Crystal record: Hg4BiSb7 (P3m1)

Hg4BiSb7 was derived from HgSb2 (P-3m1; itself a constructed crystal) by replacing 12.5% of the Sb by Bi in an ordered pattern.

Method
We optimised the atoms and lattice with plane-wave r2SCAN in our DFT code, keeping the symmetry. For comparison we relaxed it with PBEsol (our DFT code), the machine-learned potential MACE-MPA-0 and mBEEF (VASP).

Computing times, on virtual CPUs of a shared AMD EPYC server
Method | k-points | One run
r2SCAN (our DFT code) | 6×4×4 | 97 s on 1 CPU
PBEsol (our DFT code) | 6×4×4 | 62 s on 1 CPU
mBEEF (VASP) | 6×4×4 | not given
MACE-MPA-0 | n/a | under 1 s on 1 CPU
One run is the wall time to compute the 12-atom cell from scratch, at fixed geometry with those k-points, plus any analysis of its bands, orbitals and charges, which differs between methods.

mBEEF is a meta-GGA that was fitted to molecules, solids and adsorption together. The density of states is a broadened average over interpolated bands, and can be 20% or more from the value at the Fermi level itself.

Structure
data_Hg4BiSb7
_symmetry_space_group_name_H-M 'P3m1'
_symmetry_Int_Tables_number 156
_cell_length_a 8.59
_cell_length_b 8.59
_cell_length_c 5.681
_cell_angle_alpha 90
_cell_angle_beta 90
_cell_angle_gamma 120
loop_
_atom_site_label
_atom_site_fract_x
_atom_site_fract_y
_atom_site_fract_z
Bi1 0 0 0.3519
Sb1 0.502 0.004 0.3602
Sb2 0.3392 0.1696 0.6461
Sb3 0.3333 0.6667 0.6379
Hg1 0.1711 0.3422 0.9947
Hg2 0.6667 0.3333 0.0072

Properties
Method | Formation energy (eV/atom) | Volume per atom (Å³) | Bulk modulus (GPa) | Density of states within 0.4 eV of E_F (states/eV per atom)
r2SCAN | 0.043 | 30.26 | n/a | 0.30
PBEsol | 0.026 | 27.96 | 39 | 0.36
MACE-MPA-0 | 0.042 | 31.85 | n/a | n/a
mBEEF | 0.018 | 28.82 | n/a | 0.33

It has no band gap in r2SCAN, and the states at the Fermi level are mainly Sb p.

Stability
At 0 K, r2SCAN finds no imaginary vibration at the zone centre, though MACE-MPA-0 finds almost no stiffness against one strain. In r2SCAN it is unstable against its elements.